Relaxed surfaces of Y5Si3N9 (Cmce)

Miller indices refer to the conventional cell with roughly a = 10.4 Å, b = 11.0 Å, c = 15.4 Å. A slab's termination, or an adsorbate's site, needn't be the most stable one. Unless it was free, the lattice is the bulk crystal's, which may come from another functional.

A (116) slab (180 N, 60 Si and 100 Y atoms), relaxed in r2SCAN with the first 126 atoms held:
340
Lattice="7.4965 0 0 2.6803 47.4391 0 0 0 27.4323" pbc="T T F"
N 2.859 16.431 11.509
N 2.978 22.109 11.463
N 3.081 10.795 11.649
N 6.041 17.765 11.664
Y 5.838 32.483 11.653
N 3.571 34.272 11.731
Y 3.234 26.876 11.796
N 2.849 29.553 11.785
Si 8.265 38.684 11.814
N 5.516 26.783 11.87
Y 6.835 44.113 11.895
Y 2.524 2.523 12.012
N 0.243 2.642 12.014
Si 6.33 14.435 11.995
N 3.256 19.121 11.984
Y 5.284 20.206 11.959
N 2.457 38.597 12.038
Si 6.011 2.965 12.114
Y 0.866 8.401 12.12
N 4.641 14.641 12.119
Si 7.244 26.589 12.147
Y 2.417 32.308 12.056
Y 2.76 44.498 12.108
Si 2.979 14.916 12.247
Si 4.119 38.457 12.308
N 4.29 42.051 12.253
N 6.384 12.771 12.368
Y 4.45 9.016 12.535
N 3.21 24.702 12.496
N 7.413 24.876 12.52
Y 6.174 40.561 12.481
N 4.239 36.807 12.649
Si 6.504 11.121 12.709
N 6.334 7.527 12.763
Si 7.644 34.662 12.77
Y 0.367 5.08 12.909
Si 3.379 22.989 12.87
N 5.982 34.937 12.897
Y 9.757 41.177 12.896
Si 4.613 46.613 12.902
N 0.67 10.981 12.978
Y 8.207 17.27 12.96
N 7.368 30.457 13.033
Si 4.293 35.143 13.022
N 2.884 46.936 13.003
Y 8.099 47.055 13.004
Y 3.789 5.465 13.122
N 5.108 22.795 13.147
Y 5.339 29.372 13.058
Si 2.359 10.894 13.203
N 7.775 20.025 13.232
Y 7.389 22.702 13.22
N 7.053 15.306 13.285
Y 4.786 17.095 13.364
N 4.582 31.813 13.353
N 7.542 38.783 13.368
N 7.764 33.147 13.508
N 2.91 0.398 13.639
N 7.646 27.469 13.553
N 8.554 35.846 13.587
Y 0.925 13.357 13.67
N 4.568 39.367 13.667
N 4.782 45.029 13.653
N 5.609 3.128 13.765
N 1.623 6.649 13.845
Y 1.755 29.139 13.762
N 7.267 42.097 13.794
N 8.075 44.905 13.779
N 2.413 9.349 13.924
N 2.531 15.027 13.879
N 2.635 3.712 14.064
N 5.595 10.683 14.08
Y 5.391 25.4 14.068
N 3.124 27.189 14.147
Y 2.787 19.794 14.212
N 2.402 22.47 14.201
Si 7.818 31.602 14.23
N 5.069 19.7 14.286
Y 6.388 37.03 14.311
Si 5.884 7.352 14.41
N 2.809 12.038 14.4
Y 4.838 13.123 14.375
Y 4.758 42.88 14.428
N 2.476 42.999 14.429
Y 0.419 1.318 14.536
N 4.195 7.558 14.535
Y 1.97 25.226 14.472
N 2.011 31.515 14.454
Y 2.313 37.415 14.524
Si 8.244 43.321 14.53
Si 6.798 19.507 14.562
Si 2.533 7.834 14.663
Si 3.672 31.375 14.724
N 3.843 34.968 14.669
N 5.937 5.688 14.783
N 2.763 17.619 14.912
N 6.967 17.794 14.936
Y 5.727 33.479 14.897
Y 4.003 1.934 14.951
Si 6.058 4.038 15.124
N 3.793 29.724 15.065
N 5.887 0.444 15.179
Si 7.197 27.579 15.185
Si 2.933 15.906 15.286
N 5.535 27.855 15.313
Y 9.311 34.094 15.312
Si 4.166 39.531 15.318
Y 2.601 45.437 15.325
N 0.223 3.898 15.394
Y 7.76 10.187 15.376
N 6.921 23.374 15.448
Si 3.846 28.06 15.438
N 2.438 39.853 15.419
Y 7.652 39.972 15.42
Y 4.892 22.29 15.473
Y 6.022 45.821 15.537
Si 1.912 3.811 15.618
N 7.328 12.943 15.647
Y 6.943 15.619 15.636
N 4.661 15.713 15.562
N 6.606 8.223 15.701
Y 4.339 10.013 15.78
N 4.135 24.73 15.769
N 7.095 31.701 15.784
N 7.318 26.064 15.924
N 7.199 20.386 15.969
Y 4.603 7.132 7.715
Si 7.352 25.394 7.789
N 6.891 20.947 7.885
N 4.056 1.899 8.001
N 1.569 25.581 7.982
N 2.224 4.057 8.104
N 4.106 38.624 8.069
Si 5.635 1.475 8.197
Y 8.356 19.406 8.219
Y 6.558 13.546 8.303
N 1.344 13.909 8.285
N 8.303 44.51 8.348
Si 2.539 2.473 8.358
Si 2.886 13.27 8.429
Y 6.31 43.884 8.366
N 8.922 33.654 8.53
N 5.91 5.752 8.621
Y 4.779 19.557 8.571
N 7.8 29.58 8.618
Y 1.926 31.326 8.634
Si 4.229 37.052 8.553
N 5.456 45.841 8.598
Y 0.444 7.517 8.675
N 4.303 14.138 8.706
Si 3.036 25.161 8.667
Y 1.881 27.882 8.723
Y 5.864 30.842 8.731
Y 8.153 35.83 8.712
N 8.454 41.257 8.716
N 8.522 47.383 8.699
N 6.611 2.62 8.84
N 2.709 7.146 8.821
N 6.493 17.651 8.764
N 3.534 29.489 8.821
N 5.632 36.144 8.833
N 5.635 8.72 8.915
Y 9.888 43.067 8.916
N 2.975 11.684 8.997
N 2.496 20.695 9.046
N 2.851 36.23 9.103
Y 5.672 39.807 9.144
N 6.503 11.644 9.185
N 3.505 17.862 9.233
N 3.202 23.671 9.291
N 6.629 25.082 9.278
Y 4.695 3.942 9.421
N 3.726 26.455 9.448
N 6.087 33.066 9.351
Y 3.944 34.07 9.397
Y 2.375 39.582 9.353
Si 8.685 45.807 9.358
Si 6.634 21.506 9.482
N 3.918 41.205 9.457
Y 0.573 4.1 9.629
Y 3.1 9.521 9.635
Si 6.557 9.999 9.702
Si 3.311 22.009 9.749
Y 5.787 27.308 9.657
Y 3.731 0.118 9.843
N 1.935 1.745 9.764
N 0.764 9.446 9.809
Y 4.935 16.162 9.823
N 4.97 21.688 9.781
Si 7.765 33.297 9.771
Y 1.286 15.488 9.89
Si 4.405 45.52 9.868
N 2.769 45.843 9.931
N 3.683 31.816 10.144
N 4.386 43.836 10.134
N 6.812 19.927 10.207
N 6.766 14.67 10.332
Si 6.933 18.221 10.31
Si 7.986 41.668 10.315
Y 7.419 0.808 10.417
Si 2.464 6.377 10.439
Y 1.106 11.961 10.45
Si 3.829 30.082 10.437
N 6.353 42.118 10.406
Y 8.557 24.382 10.541
N 8.177 31.808 10.516
N 7.987 37.572 10.497
N 1.098 18.069 10.592
Si 4.649 42.244 10.604
N 0.693 6.502 10.656
Y 5.768 6.68 10.744
Y 4.56 12.433 10.672
N 7.38 22.506 10.697
Si 2.798 17.973 10.779
Y 5.253 23.922 10.787
N 8.253 27.155 10.813
N 5.556 29.833 10.757
N 7.85 45.884 10.914
Y 7.882 29.63 10.989
N 7.911 34.639 10.984
Y 6.033 36.616 10.974
N 5.203 38.811 11.045
N 2.714 4.74 11.065
N 8.944 42.907 11.08
N 6.01 10.181 11.349
Y 1.374 20.462 11.263
N 8.17 40.283 11.257
N 5.001 46.37 11.265
N 5.002 1.742 11.384
N 3.432 7.442 11.385
N 2.01 13.781 11.441
Y 2.246 36.262 11.376
N 5.833 4.59 11.456
N 8.167 28.714 15.991
N 6.745 35.054 16.047
N 4.344 37.906 15.977
N 5.175 40.753 16.048
Y 0.434 6.234 16.056
N 4.166 32.314 16.083
N 2.007 2.212 16.176
Y 1.306 22.033 16.17
N 7.856 43.565 16.168
N 4.973 3.684 16.388
N 2.266 7.856 16.448
Y 2.295 12.866 16.443
N 7.463 37.756 16.368
N 3.913 47.028 16.352
Y 4.144 5.879 16.459
N 5.008 44.051 16.518
N 1.924 15.34 16.62
Y 4.924 18.573 16.645
N 4.621 12.662 16.676
N 2.797 19.989 16.735
Si 7.379 24.522 16.653
Y 4.408 35.816 16.689
Si 5.528 0.251 16.829
N 1.583 24.427 16.841
Y 5.617 30.062 16.761
N 9.484 35.993 16.776
N 2.189 4.923 16.936
N 2 10.688 16.916
Y 1.62 18.113 16.891
N 3.824 0.378 17.026
Si 6.348 12.414 16.995
Y 9.07 30.535 16.982
Si 7.713 36.119 16.993
Y 2.758 41.687 17.016
Si 2.191 0.827 17.117
Si 3.244 24.274 17.122
N 3.41 27.825 17.1
N 3.365 22.569 17.225
N 6.493 10.68 17.288
N 8.471 46.098 17.298
Y 8.891 27.008 17.543
N 2.592 44.091 17.501
Y 5.242 26.334 17.609
N 1.916 33.049 17.623
Y 6.446 42.377 17.589
Si 8.452 44.415 17.564
Si 2.412 9.199 17.661
Si 6.866 20.486 17.683
N 5.207 20.807 17.651
Si 3.62 32.496 17.73
N 8.242 40.75 17.668
Y 4.39 15.188 17.776
Y 7.076 32.975 17.798
Y 9.604 38.395 17.804
N 6.258 1.291 17.976
Y 6.233 8.426 18.035
N 6.451 16.041 17.984
Si 3.543 20.989 17.95
Y 5.482 38.553 18.011
Y 0.305 2.913 18.079
N 4.089 9.43 18.081
N 6.975 18.825 18.141
Si 4.172 44.128 18.074
N 3.547 17.413 18.155
N 6.672 24.633 18.199
N 3.674 30.852 18.247
Y 4.505 2.688 18.288
N 7.326 6.266 18.329
N 7.681 21.8 18.387
N 7.202 30.811 18.435
N 4.541 33.776 18.518
Y 2.969 46.868 18.516
N 4.545 6.351 18.599
N 6.643 13.007 18.611
N 7.467 35.349 18.611
N 3.565 39.875 18.592
N 1.722 1.239 18.716
Y 2.024 6.666 18.72
Y 4.313 11.653 18.701
Y 8.296 14.613 18.71
N 3.684 24.844 18.668
N 5.874 28.358 18.726
N 4.335 42.552 18.734
Y 0.754 11.169 18.799
N 2.377 12.915 18.814
Si 7.141 17.335 18.766
Y 2.237 34.978 18.757
N 4.267 36.744 18.811
N 7.401 44.093 18.834
Si 5.947 5.443 18.879
N 1.255 8.842 18.902
Y 5.398 22.938 18.861
Si 7.291 29.226 19.004
N 8.833 28.586 19.147
Y 3.619 28.95 19.13
Si 7.638 40.023 19.074
N 4.554 45.424 19.084
Y 6.547 46.051 19.067
Y 1.821 23.089 19.213
Si 4.542 41.02 19.236
N 7.952 38.438 19.328
N 6.071 3.871 19.364
N 6.121 40.596 19.431
N 1.112 16.914 19.45
N 3.285 21.548 19.547
Si 2.825 17.101 19.643
Y 5.574 35.363 19.718

A (331) slab (180 N, 60 Si and 100 Y atoms), relaxed in r2SCAN with the first 120 atoms held:
340
Lattice="7.4965 0 0 0.4467 46.5483 0 0 0 27.6693" pbc="T T F"
Y 4.498 33.699 11.568
Si 2.359 43.627 11.649
Y 1.894 0.956 11.658
Y 0.367 10.401 11.716
N 5.755 21.86 11.741
Y 5.866 24.23 11.658
N 4.176 0.977 11.775
N 1.509 17.321 11.753
N 0.651 24.173 11.762
Y 1.077 33.973 11.912
N 6.424 35.648 11.856
Y 0.474 37.686 11.869
N 6.306 2.785 11.962
N 6.767 5.556 11.973
Si 2.379 23.933 11.999
N 6.334 26.539 11.95
Si 5.904 1.13 12.076
N 5.937 12.341 12.062
Y 0.478 13.766 12.158
Y 4.387 37.03 12.216
N 5.595 44.301 12.248
Si 2.506 4.726 12.327
N 1.784 3.177 12.488
N 4.195 4.519 12.45
Y 3.999 18.359 12.512
Si 5.857 4.277 12.633
Si 2.533 28.36 12.574
Y 4.391 14.277 12.696
N 6.606 29.459 12.719
N 4.195 28.117 12.757
Si 5.884 27.91 12.88
Y 0.415 18.871 13.05
N 3.242 34.883 12.959
Y 4.45 42.154 12.991
N 2.453 20.296 13.146
Si 2.486 31.506 13.131
Si 6.011 8.704 13.208
N 1.623 27.081 13.234
N 2.084 29.851 13.245
N 2.056 6.097 13.257
Y 0.866 41.498 13.339
Y 7.76 45.212 13.296
N 0.243 8.463 13.445
N 4.214 31.659 13.432
N 2.413 43.536 13.352
Y 2.524 8.406 13.549
N 2.635 10.776 13.467
N 6.881 15.315 13.454
Y 0.526 22.236 13.492
Y 6.496 31.68 13.549
Si 6.478 35.558 13.558
Y 4.339 45.486 13.639
Si 6.058 11.865 13.678
N 2.362 13.789 13.665
Y 4.601 21.867 13.731
N 0.67 35.715 13.741
N 3.356 40.273 13.728
N 6.073 0.653 13.763
N 5.609 10.237 13.841
N 2.548 23.849 13.75
N 2.781 37.514 13.828
N 1.87 0.55 13.906
N 5.034 7.478 13.941
N 0.223 12.037 13.929
N 5.842 23.902 13.919
Y 3.789 25.885 13.938
Y 4.051 2.266 14.03
N 6.028 33.963 14.005
Si 2.332 35.887 13.991
Si 1.912 12.194 14.111
Y 1.894 16.071 14.12
Y 5.866 39.345 14.12
N 4.176 16.092 14.237
Y 0.367 25.516 14.178
N 1.509 32.436 14.215
N 5.755 36.975 14.203
N 0.651 39.288 14.224
N 5.977 4.215 14.318
Y 7.524 6.253 14.331
Y 0.63 2.539 14.374
N 6.306 17.9 14.424
N 6.767 20.671 14.435
N 6.334 41.654 14.412
Si 5.904 16.245 14.538
N 5.937 27.456 14.524
Si 2.379 39.048 14.461
Y 0.478 28.881 14.62
Y 3.94 5.597 14.678
N 5.148 12.868 14.71
Si 2.506 19.841 14.789
N 4.195 19.634 14.912
N 1.784 18.292 14.95
Y 3.999 33.474 14.974
Si 2.533 43.475 15.036
Si 5.857 19.392 15.095
Y 4.391 29.392 15.158
N 4.195 43.232 15.219
N 6.606 44.574 15.181
Si 5.884 43.025 15.342
N 2.795 3.45 15.421
Y 4.003 10.721 15.453
Y 0.415 33.986 15.511
Si 2.039 0.073 15.593
N 2.453 35.411 15.608
N 2.056 21.212 15.719
Si 6.011 23.819 15.67
N 1.623 42.196 15.696
N 2.084 44.967 15.707
Y 0.419 10.065 15.801
N 1.966 12.103 15.814
Y 7.313 13.779 15.757
N 3.768 0.226 15.894
N 0.243 23.578 15.907
N 2.635 25.891 15.929
N 6.881 30.43 15.916
Y 6.049 0.247 16.011
Si 6.031 4.125 16.02
Y 2.524 23.521 16.011
Y 0.526 37.351 15.954
Y 3.892 14.053 16.101
N 4.685 43.763 7.276
Si 3.167 44.352 7.655
N 6.896 45.876 7.811
N 2.744 45.927 7.929
Si 6.007 44.519 7.961
Y 4.177 11.914 8.148
N 2.417 36.74 8.124
N 3.248 4.538 8.22
Y 5.266 30.601 8.224
N 2.187 13.268 8.292
Y 2.897 24.853 8.267
Y 0.759 35.252 8.283
N 2.114 43.276 8.318
N 2.551 22.658 8.388
Si 2.629 0.909 8.523
Y 6.449 1.446 8.505
N 5.971 26.709 8.468
Y 0.888 11.335 8.688
Y 0.78 15.277 8.677
Si 6.54 25.158 8.71
N 2.926 27.009 8.735
N 3.132 30.085 8.659
Si 6.487 5.392 8.803
Y 1.372 38.524 8.843
N 4.206 1.278 8.868
N 0.623 5.59 8.891
N 0.657 24.864 8.898
N 7.586 31.673 8.919
N 6.131 3.753 8.968
Si 2.333 5.704 8.963
N 3.367 10.151 8.967
N 2.491 16.908 9.04
N 6.537 16.876 9.02
Si 6.682 28.092 8.981
N 0.685 28.649 8.966
N 6.535 40.167 9.011
N 2.82 7.321 9.149
Y 4.774 15.39 9.124
Si 2.387 28.582 9.059
Y 5.045 38.422 9.061
N 3.228 39.996 9.065
Y 4.484 41.909 9.11
N 6.18 11.582 9.208
N 6.195 20.52 9.237
N 5.333 24.12 9.208
Y 2.388 32.189 9.223
N 1.325 1.618 9.323
Y 5.85 8.966 9.267
Y 5.006 18.683 9.339
N 5.758 6.78 9.355
N 7.164 36.983 9.396
N 0.644 9.269 9.512
N 6.592 34.295 9.457
Y 1.114 41.793 9.541
N 6.244 43.79 9.474
Y 0.982 45.25 9.511
Si 2.368 8.848 9.607
Y 4.3 22.045 9.553
Y 0.797 22.66 9.582
N 4.795 32.165 9.634
Y 1.198 18.732 9.66
Si 2.909 36.183 9.689
Y 4.044 3.39 9.838
N 5.677 29.115 9.846
Si 6.503 32.64 9.8
N 2.188 34.586 9.913
Si 2.462 13.299 10.012
N 4.564 36.181 10.031
Si 6.188 35.772 10.138
N 4.156 13.146 10.192
N 6.586 14.351 10.206
Si 5.848 12.803 10.379
Y 4.404 26.976 10.43
Y 4.947 45.835 10.379
Y 0.472 3.71 10.5
N 3.224 19.697 10.457
N 2.332 5.225 10.71
N 1.953 14.801 10.678
Si 2.573 16.4 10.71
N 1.545 12.062 10.766
Y 0.388 30.16 10.844
N 2.413 37.509 10.781
Si 6.554 40.164 10.759
Y 1.111 26.323 10.865
N 2.444 28.573 10.872
N 6.795 0.128 10.983
Y 0.621 6.987 10.955
Si 6.455 20.514 10.958
N 3.048 42.172 11.029
Si 6.47 43.337 11.135
N 2.793 45.218 11.141
Y 4.419 6.748 11.179
N 4.264 16.385 11.163
N 0.674 20.509 11.195
Y 4.277 30.271 11.246
N 0.736 39.948 11.213
N 5.97 41.704 11.249
Y 6.613 16.564 11.343
N 2.726 22.387 11.308
Y 3.029 39.808 11.318
N 0.663 43.44 11.323
N 2.561 8.808 11.369
N 6.037 18.834 11.45
N 3.323 25.208 11.377
N 2.341 31.944 11.447
N 5.506 38.926 11.442
N 5.721 8.935 11.462
Y 3.853 10.674 11.546
Si 2.346 20.75 11.506
N 6.745 32.356 11.509
Y 4.537 37.077 16.124
N 2.884 8.826 16.228
N 1.645 15.396 16.161
N 6.049 15.807 16.222
Si 6.043 27.001 16.164
N 2.353 28.917 16.22
N 2.669 38.817 16.207
N 0.23 4.312 16.346
N 5.067 22.544 16.292
Y 1.777 31.187 16.326
N 5.829 38.943 16.301
N 2.42 6.048 16.42
Y 5.361 7.944 16.351
Y 4.113 17.48 16.423
N 5.664 25.364 16.361
N 5.597 2.533 16.529
Si 1.92 4.415 16.535
N 0.157 7.803 16.456
N 7.716 27.242 16.474
N 4.126 31.366 16.507
Y 3.971 41.003 16.49
N 5.342 5.58 16.64
N 1.149 1.075 16.686
Si 1.935 27.237 16.711
Y 7.769 40.764 16.714
Y 0.505 17.591 16.825
N 5.946 19.178 16.798
Y 7.279 21.428 16.804
Si 1.836 7.588 16.911
N 5.977 10.242 16.888
N 6.845 35.689 16.903
Si 5.817 31.352 16.959
N 6.437 32.95 16.992
N 6.058 42.527 16.96
Y 3.986 20.775 17.24
N 5.166 28.054 17.212
Y 7.918 44.041 17.17
Y 3.443 1.916 17.29
Si 2.542 34.948 17.291
Si 2.202 11.979 17.531
N 1.804 33.4 17.464
N 4.234 34.605 17.478
N 3.826 11.57 17.639
Si 5.928 34.452 17.658
N 6.202 13.166 17.756
N 2.713 18.637 17.823
Y 4.346 44.362 17.832
Si 1.887 15.111 17.869
Si 5.48 11.568 17.98
N 3.595 15.586 18.036
Y 7.191 29.02 18.01
Y 7.276 5.958 18.128
Y 7.593 25.091 18.087
Y 4.09 25.707 18.117
Si 6.022 38.903 18.063
Y 7.408 2.501 18.158
N 2.146 3.961 18.196
N 1.798 13.456 18.213
N 7.746 38.482 18.157
N 1.226 10.768 18.273
Y 3.383 29.068 18.331
N 2.632 40.971 18.314
N 7.064 46.133 18.346
Y 6.002 15.563 18.446
N 2.195 27.231 18.432
Y 2.54 38.785 18.402
N 3.056 23.632 18.462
Y 3.616 32.361 18.546
N 2.21 36.169 18.462
N 5.57 40.43 18.521
Y 3.906 5.842 18.559
N 5.162 7.755 18.604
Y 3.345 9.33 18.608
Si 6.003 19.169 18.611
N 5.899 30.843 18.629
N 1.853 30.875 18.649
N 1.855 7.584 18.658
N 0.209 19.102 18.703
Si 1.708 19.659 18.689
N 5.023 37.6 18.702
Si 6.057 42.047 18.707
N 2.259 43.999 18.701
Y 7.018 9.227 18.826
N 0.804 16.078 18.75
N 0.236 22.888 18.771
N 7.767 42.161 18.779
N 4.184 46.474 18.802
N 5.464 20.743 18.934
Si 1.903 42.359 18.866
N 5.258 17.667 19.011
Si 1.85 22.593 18.959
Y 7.61 32.474 18.992
Y 7.502 36.416 18.982
Si 5.314 0.294 19.146
N 2.419 21.042 19.201
Y 1.941 46.305 19.164
N 5.839 25.094 19.281
N 6.276 4.475 19.351
Y 0.134 12.499 19.386
Y 3.124 17.151 19.445
Y 5.493 22.898 19.402
N 6.203 34.483 19.377
N 5.142 43.214 19.449
N 5.973 11.011 19.546
Y 4.213 35.837 19.521
N 5.645 1.824 19.74
Si 2.383 3.232 19.709
N 1.494 1.875 19.858
Si 5.223 3.399 20.014
N 3.705 3.988 20.393

A (310) slab (144 N, 48 Si and 80 Y atoms), relaxed in r2SCAN with the first 110 atoms held:
272
Lattice="15.3143 0 0 0 17.1577 0 0 0 29.2555" pbc="T T F"
N 0.039 10.855 12.016
Y 5.983 6.642 12.143
N 3.644 10.88 12.112
N 11.67 2.612 12.239
Y 12.723 6.705 12.163
Y 2.591 6.787 12.189
Y 9.331 6.85 12.208
N 15.275 2.637 12.335
Y 7.657 0.908 12.554
N 14.461 8.138 12.613
Y 1.999 15.055 12.551
Y 9.657 15.331 12.638
N 9.983 0.45 12.684
N 4.59 8.288 12.66
N 1.854 8.892 12.85
Si 3.829 0.381 12.871
N 5.331 1.209 12.923
N 7.618 4.82 13.021
N 4.013 4.895 12.956
Si 11.091 9.218 12.952
Si 7.896 9.279 12.971
Si 0.239 9.419 13.015
Si 3.434 9.48 13.034
N 11.67 13.802 13.029
N 15.275 13.877 12.965
N 12.988 0.331 13.063
Si 11.486 1.159 13.115
N 9.511 9.805 13.136
N 2.326 1.09 13.302
Y 1.999 3.367 13.348
N 12.248 10.41 13.326
Y 0 0.632 13.432
Y 9.657 3.643 13.435
N 6.804 10.56 13.373
N 4.013 16.086 13.747
N 7.618 16.061 13.651
Y 1.674 11.848 13.778
Y 10.248 11.91 13.797
Y 5.066 11.993 13.823
Y 13.64 12.056 13.843
N 11.301 7.818 13.874
N 7.697 7.842 13.97
Y 5.658 3.103 14.186
Y 0 6.114 14.189
N 8.51 13.344 14.247
Y 13.315 3.379 14.273
N 12.988 5.656 14.319
N 3.067 13.494 14.295
Si 3.829 5.587 14.505
N 5.803 14.098 14.484
N 7.697 1.926 14.6
N 2.326 6.415 14.557
N 3.644 10.101 14.591
Si 11.88 14.423 14.587
Si 15.075 14.485 14.606
Si 7.418 14.625 14.65
N 11.301 1.85 14.664
N 9.983 5.537 14.698
N 0.039 10.026 14.656
Si 4.223 14.686 14.669
Si 11.486 6.365 14.75
N 13.46 15.011 14.771
N 5.331 6.296 14.936
Y 5.658 8.572 14.983
N 10.724 15.616 14.961
N 0.853 15.766 15.008
Y 7.657 5.838 15.066
Y 13.315 8.848 15.069
N 0.039 4.109 15.285
N 3.644 4.134 15.381
Y 5.983 17.053 15.412
Y 12.723 17.116 15.432
Y 2.591 0.041 15.458
Y 9.331 0.104 15.478
N 11.67 13.024 15.509
N 15.275 13.048 15.605
Y 1.999 8.309 15.821
Y 7.657 11.319 15.824
N 14.461 1.392 15.882
N 4.59 1.542 15.929
Y 9.657 8.585 15.908
N 9.983 10.862 15.954
N 1.854 2.146 16.119
Si 3.829 10.792 16.14
Si 7.896 2.533 16.241
Si 11.091 2.472 16.221
N 15.275 7.131 16.234
N 5.331 11.62 16.192
N 4.013 15.307 16.226
Si 0.239 2.673 16.284
Si 3.434 2.734 16.304
N 11.67 7.056 16.299
N 12.988 10.743 16.333
N 7.618 15.232 16.291
N 9.511 3.059 16.406
Si 11.486 11.571 16.385
N 12.248 3.664 16.596
N 6.804 3.814 16.643
N 2.326 11.501 16.571
Y 1.999 13.778 16.617
Y 0 11.044 16.701
Y 9.657 14.054 16.704
N 7.618 9.315 16.92
Y 1.674 5.102 17.047
N 4.013 9.34 17.016
N 11.301 1.072 17.144
Y 5.066 5.247 17.093
Y 10.248 5.165 17.067
Y 13.64 5.31 17.113
N 7.697 1.096 17.24
N 13.234 2.519 7.613
Y 0.387 2.107 7.849
N 13.422 11.491 7.772
Y 12.929 0.102 7.851
N 11.664 15.433 7.949
Si 11.627 2.802 8.019
Si 11.912 10.892 8.237
N 2.356 1.549 8.347
N 10.754 12.054 8.401
N 0.307 5.724 8.493
Si 14.864 10.973 8.467
Y 12.748 13.648 8.718
N 14.874 0.288 8.838
N 0.787 12.02 8.842
Y 13.729 4.787 8.863
N 3.417 0.865 8.994
N 11.609 9.514 9.05
Y 2.472 13.578 9.001
N 9.897 7.26 9.339
N 14.997 9.575 9.344
N 4.437 14.976 9.335
Y 7.627 7.525 9.392
Y 5.793 13.123 9.364
Y 9.369 13.348 9.38
Y 1.901 4.619 9.503
N 4 11.801 9.542
N 1.763 15.702 9.509
Si 11.072 15.957 9.451
N 11.547 3.467 9.63
Y 9.762 5.017 9.642
N 5.417 8.093 9.562
Si 3.373 16.321 9.594
N 9.422 16.517 9.561
N 12.891 6.94 9.726
Si 11.475 7.908 9.681
N 0.048 3.201 9.814
Si 3.938 7.378 9.768
Y 15.29 7.425 9.758
Si 0.119 16.114 9.796
N 14.373 14.774 9.867
N 12.029 0.161 9.966
N 2.42 8.035 9.979
N 7.564 11.515 9.963
Si 7.903 16.106 10.062
Y 1.827 10.259 10.279
N 3.924 5.793 10.417
Y 9.588 10.257 10.363
Y 10.145 1.477 10.473
Y 5.073 1.625 10.462
N 7.761 5.669 10.509
N 11.192 14.595 10.537
N 6.778 0.029 10.565
Y 1.79 1.348 10.598
N 7.622 14.518 10.565
Y 13.755 1.465 10.73
Y 5.712 9.945 10.861
N 12.923 12.342 10.943
Y 15.223 12.887 10.92
N 3.134 3.1 11.047
N 5.821 3.713 11.142
Y 13.316 9.997 11.071
N 8.596 2.944 11.191
Si 3.789 12.319 11.185
Si 11.901 3.975 11.271
Si 4.257 4.331 11.343
N 7.73 8.655 11.33
N 2.3 13.169 11.3
N 3.674 16.822 11.273
Si 15.11 4.005 11.367
Si 7.437 4.185 11.405
N 13.492 4.566 11.355
N 11.261 8.537 11.372
N 9.959 12.335 11.43
Si 11.502 13.13 11.433
N 0.034 16.813 11.443
N 10.767 5.193 11.695
N 5.314 13.029 11.661
Y 5.546 15.431 11.707
N 0.913 5.255 11.776
Y 13.382 15.456 11.886
Y 7.606 12.543 11.975
Y 15.263 16.567 17.281
Y 5.725 13.653 17.37
N 8.57 6.697 17.479
Y 13.203 13.678 17.549
N 3.11 6.759 17.56
N 12.971 16.08 17.595
N 7.691 12.296 17.812
Si 3.845 15.98 17.822
N 2.302 16.774 17.826
N 0.073 3.296 17.925
N 3.604 3.415 17.884
N 5.835 7.386 17.9
Si 11.915 7.621 17.912
Si 15.094 7.767 17.851
Si 7.453 7.946 17.889
Si 4.244 7.977 17.984
N 11.331 12.288 17.982
N 9.957 15.94 17.956
N 13.479 8.239 18.114
N 0.939 9.008 18.065
Si 11.446 16.79 18.071
Y 5.659 1.955 18.184
N 10.791 8.852 18.209
Y 7.566 16.222 18.336
N 5.266 16.767 18.313
Y 13.369 2.007 18.395
Y 6.098 10.487 18.526
N 0.104 6.282 18.747
Y 9.447 10.604 18.657
N 14.435 11.923 18.69
N 3.535 14.514 18.719
N 15.279 14.592 18.691
N 11.581 6.159 18.839
Y 12.73 10.327 18.793
Y 2.487 10.475 18.783
Y 1.93 1.695 18.892
Y 9.485 1.693 18.977
Si 0.246 13.004 19.193
N 15.221 0.437 19.293
N 10.077 3.916 19.276
N 4.372 11.791 19.289
N 7.705 8.751 19.441
N 6.716 14.336 19.388
Y 7.633 4.527 19.497
Si 11.595 4.573 19.488
N 5.234 5.011 19.53
Si 7.776 12.996 19.459
Si 3.818 4.043 19.574
Y 2.105 6.935 19.614
N 3.89 8.485 19.625
N 11.657 0.151 19.713
N 13.074 3.859 19.694
N 1.765 12.592 19.694
Si 11.03 12.789 19.662
N 9.42 13.408 19.746
Y 9.558 7.333 19.753
Si 3.414 13.152 19.804
N 7.34 2.376 19.912
Y 15.284 4.427 19.863
N 2.24 4.692 19.916
N 12.094 14.134 19.92
Y 1.712 15.762 19.875
Y 13.45 15.986 19.891
N 3.952 2.438 20.206
N 11.074 11.087 20.262
Y 10.13 15.531 20.254
Y 6.072 7.165 20.392
N 7.216 11.663 20.417
N 8.444 17.089 20.413
Y 5.091 15.461 20.538
Si 7.207 0.978 20.789
N 7.964 6.228 20.762
N 10.013 10.403 20.908
N 3.097 17.055 20.854
Si 4.255 1.06 21.019
Si 3.97 9.149 21.237
N 4.007 13.677 21.307
Y 8.045 9.845 21.407
Y 5.272 11.85 21.405
N 5.765 0.461 21.483
N 5.577 9.433 21.642
